Relaxed structures: Pm-3n Nb3Sn(100) on I4/mmm MoSi2(001)

2 cells of Nb3Sn(100) on 5 of MoSi2(001), with [01-1] along [120]; the film is strained by −4.4% and −4.4% in the plane and +3.5% along its normal. The learned potential PET-MAD placed the film on the substrate, for up to three pairs of terminations. DFT then relaxed up to 6 Å on each side of the interface, with the rest of the substrate held and the rest of the film rigid, and the same atoms of each slab alone.

The interface (15 Mo, 30 Nb, 30 Si and 10 Sn atoms), relaxed in r2SCAN+rVV10:
85
Lattice="3.1979 6.3958 0 -6.3958 3.1979 0 0 0 38.4" pbc="T T F"
Si -1.597 1.596 7.239
Si -4.794 4.794 7.239
Si -1.597 4.794 7.239
Si 1.601 4.794 7.239
Si -1.596 7.992 7.239
Mo -3.198 3.196 8.479
Mo 0 3.196 8.479
Mo -3.198 6.394 8.479
Mo 0 6.394 8.479
Mo 3.198 6.394 8.479
Si -1.599 1.598 9.735
Si -4.796 4.795 9.735
Si -1.599 4.795 9.735
Si 1.599 4.795 9.735
Si -1.598 7.993 9.735
Si 0 0 11.039
Si -3.198 3.198 11.039
Si 0 3.198 11.039
Si -3.198 6.396 11.039
Si 0 6.396 11.039
Mo -1.599 1.599 12.31
Mo -4.797 4.797 12.31
Mo -1.599 4.797 12.31
Mo 1.599 4.797 12.31
Mo -1.599 7.995 12.31
Si -3.204 3.192 13.568
Si 0.009 3.202 13.597
Si -3.211 6.396 13.59
Si 0.005 6.406 13.612
Si -3.186 9.578 13.63
Si -1.574 1.562 14.932
Si -1.578 4.836 14.906
Si -4.83 4.785 14.954
Si 1.597 4.83 15.006
Si -1.618 7.997 14.986
Mo -3.149 3.244 16.056
Mo -0.019 3.188 16.242
Mo -3.243 6.365 16.156
Mo -0.024 6.406 16.293
Mo -3.158 9.567 16.321
Si -1.775 1.604 17.419
Si -1.559 4.748 17.47
Si -4.344 4.697 17.731
Si 1.462 4.688 17.718
Si -1.108 8.458 17.725
Nb -2.548 6.816 18.732
Nb -0.032 2.503 18.88
Nb 0.694 6.733 19.683
Nb -3.277 2.616 20.203
Sn -6.108 3.092 20.245
Sn -1.297 4.697 20.332
Nb 1.491 4.332 20.483
Nb -4.112 5.118 20.462
Nb -2.053 7.12 21.548
Nb -0.491 2.287 21.617
Sn -2.876 1.477 22.979
Nb -4.905 3.464 22.98
Nb -0.11 5.065 23.021
Nb 2.377 5.903 23.043
Nb -2.423 4.29 23.066
Sn -4.454 6.283 23.106
Nb -0.488 2.278 24.372
Nb -2.035 7.082 24.378
Nb -3.245 2.665 25.769
Sn -6.052 3.092 25.767
Nb 1.552 4.264 25.769
Sn -1.255 4.691 25.767
Nb -4.064 5.12 25.769
Nb 0.733 6.719 25.769
Nb -0.455 2.293 27.135
Nb -2.054 7.09 27.135
Sn -2.853 1.492 28.411
Sn -4.452 6.288 28.411
Nb -4.878 3.482 28.532
Nb -2.429 4.299 28.527
Nb -0.081 5.081 28.532
Nb 2.367 5.898 28.527
Nb -0.457 2.295 29.919
Nb -2.056 7.092 29.919
Nb -3.234 2.617 31.032
Nb 1.563 4.216 31.032
Nb -4.084 5.167 31.035
Nb 0.713 6.766 31.035
Sn -6.055 3.091 31.32
Sn -1.258 4.69 31.32

The strained slab of Pm-3n Nb3Sn(100) alone (30 Nb and 10 Sn atoms), relaxed in r2SCAN+rVV10:
40
Lattice="3.1979 6.3958 0 -6.3958 3.1979 0 0 0 25.6" pbc="T T F"
Nb -0.301 2.358 6.618
Nb -2.317 7.007 6.618
Sn -6.102 3.086 7.78
Sn -1.304 4.684 7.798
Nb -3.269 2.58 7.927
Nb 0.659 6.787 7.939
Nb 1.513 4.225 7.956
Nb -4.122 5.139 7.964
Nb -0.535 2.276 9.194
Nb -2.075 7.095 9.192
Nb -4.944 3.472 10.618
Nb -2.465 4.298 10.619
Nb -0.146 5.073 10.62
Nb 2.332 5.899 10.617
Sn -2.905 1.488 10.69
Sn -4.504 6.285 10.65
Nb -0.499 2.288 11.989
Nb -2.112 7.08 11.989
Nb -3.293 2.658 13.374
Sn -6.101 3.085 13.372
Nb 1.503 4.257 13.374
Sn -1.304 4.684 13.372
Nb -4.113 5.113 13.374
Nb 0.684 6.712 13.374
Nb -0.504 2.286 14.74
Nb -2.103 7.083 14.74
Sn -2.902 1.484 16.017
Sn -4.501 6.281 16.017
Nb -4.927 3.475 16.137
Nb -2.478 4.292 16.132
Nb -0.13 5.074 16.137
Nb 2.319 5.891 16.132
Nb -0.506 2.288 17.524
Nb -2.105 7.085 17.524
Nb -3.283 2.61 18.637
Nb 1.514 4.209 18.637
Nb -4.133 5.16 18.64
Nb 0.664 6.759 18.64
Sn -6.104 3.084 18.925
Sn -1.307 4.683 18.925

The interface (15 Mo, 30 Nb, 30 Si and 10 Sn atoms), relaxed in r2SCAN+rVV10:
85
Lattice="3.1979 6.3958 0 -6.3958 3.1979 0 0 0 38.4" pbc="T T F"
Si -1.597 1.596 7.031
Si -4.794 4.794 7.031
Si -1.597 4.794 7.031
Si 1.601 4.794 7.031
Si -1.596 7.992 7.031
Mo -3.198 3.196 8.271
Mo 0 3.196 8.271
Mo -3.198 6.394 8.271
Mo 0 6.394 8.271
Mo 3.198 6.394 8.271
Si -1.599 1.598 9.527
Si -4.796 4.795 9.527
Si -1.599 4.795 9.527
Si 1.599 4.795 9.527
Si -1.598 7.993 9.527
Si 0 0 10.831
Si -3.198 3.198 10.831
Si 0 3.198 10.831
Si -3.198 6.396 10.831
Si 0 6.396 10.831
Mo -1.599 1.599 12.102
Mo -4.797 4.797 12.102
Mo -1.599 4.797 12.102
Mo 1.599 4.797 12.102
Mo -1.599 7.995 12.102
Si -3.196 3.197 13.366
Si -0.004 3.211 13.409
Si -3.206 6.408 13.404
Si 0.019 6.393 13.412
Si 3.187 6.378 13.399
Si -1.574 1.589 14.707
Si -4.8 4.824 14.684
Si -1.564 4.822 14.721
Si -1.609 7.962 14.696
Si 1.581 4.785 14.838
Mo -3.186 3.225 15.854
Mo 0.004 0.009 16.016
Mo -0.016 3.163 16.021
Mo -0.022 6.408 16.025
Mo -3.185 6.4 16.123
Si -4.766 4.696 17.11
Si -1.37 8.114 17.142
Si -1.717 1.708 17.196
Si -1.689 4.642 17.257
Si -3.638 8.15 18.033
Nb -1.614 6.423 19.095
Nb -0.021 1.443 19.167
Sn 0.336 4.256 19.195
Nb -3.926 5.567 19.317
Nb 0.818 7.03 19.438
Sn -4.322 2.782 19.576
Nb -1.934 3.57 20.621
Nb -3.638 8.337 20.626
Nb 0.835 3.183 21.995
Nb 0.038 5.474 22.043
Sn -2.758 5.941 22.02
Sn -1.158 1.148 22.054
Nb -4.758 3.93 22.14
Nb -0.765 7.959 22.105
Nb -1.983 3.533 23.387
Nb -3.58 8.322 23.386
Nb -0.01 1.522 24.792
Sn -4.379 2.732 24.792
Sn 0.418 4.331 24.792
Nb -3.951 5.542 24.79
Nb -1.609 6.319 24.792
Nb 0.846 7.141 24.79
Nb -1.981 3.533 26.16
Nb -3.58 8.33 26.16
Sn -1.179 1.134 27.465
Nb 0.807 3.163 27.548
Nb -4.77 3.905 27.549
Nb 0.027 5.504 27.549
Sn -2.778 5.931 27.465
Nb -0.792 7.96 27.548
Nb -1.982 3.532 28.942
Nb -3.581 8.329 28.942
Nb -0.063 1.509 30.185
Nb -3.908 5.558 30.17
Nb -1.662 6.306 30.185
Nb 0.889 7.157 30.17
Sn -4.382 2.734 30.362
Sn 0.415 4.333 30.362
Nb -1.984 3.537 31.494
Nb -3.583 8.334 31.494

The strained slab of Pm-3n Nb3Sn(100) alone (30 Nb and 10 Sn atoms), relaxed in r2SCAN+rVV10:
40
Lattice="3.1979 6.3958 0 -6.3958 3.1979 0 0 0 25.6" pbc="T T F"
Sn -4.373 2.788 6.592
Sn 0.424 4.387 6.592
Nb -0.048 1.565 6.923
Nb -3.903 5.61 6.925
Nb -1.647 6.362 6.924
Nb 0.894 7.209 6.925
Nb -1.975 3.588 7.996
Nb -3.574 8.385 7.996
Nb 0.81 3.228 9.448
Nb -4.76 3.949 9.443
Nb 0.037 5.548 9.443
Nb -0.789 8.025 9.448
Sn -1.175 1.19 9.557
Sn -2.774 5.987 9.558
Nb -1.976 3.588 10.847
Nb -3.575 8.385 10.847
Nb -0.006 1.58 12.22
Sn -4.375 2.79 12.22
Sn 0.422 4.389 12.22
Nb -3.947 5.599 12.218
Nb -1.605 6.377 12.22
Nb 0.85 7.198 12.218
Nb -1.977 3.591 13.588
Nb -3.576 8.388 13.588
Sn -1.175 1.192 14.893
Sn -2.774 5.989 14.893
Nb 0.811 3.221 14.976
Nb -4.766 3.962 14.977
Nb 0.031 5.561 14.977
Nb -0.788 8.018 14.976
Nb -1.978 3.59 16.37
Nb -3.577 8.387 16.37
Nb -0.059 1.567 17.613
Nb -3.904 5.616 17.598
Nb -1.658 6.364 17.613
Nb 0.893 7.215 17.598
Sn -4.378 2.792 17.79
Sn 0.419 4.391 17.79
Nb -1.98 3.595 18.922
Nb -3.579 8.392 18.922
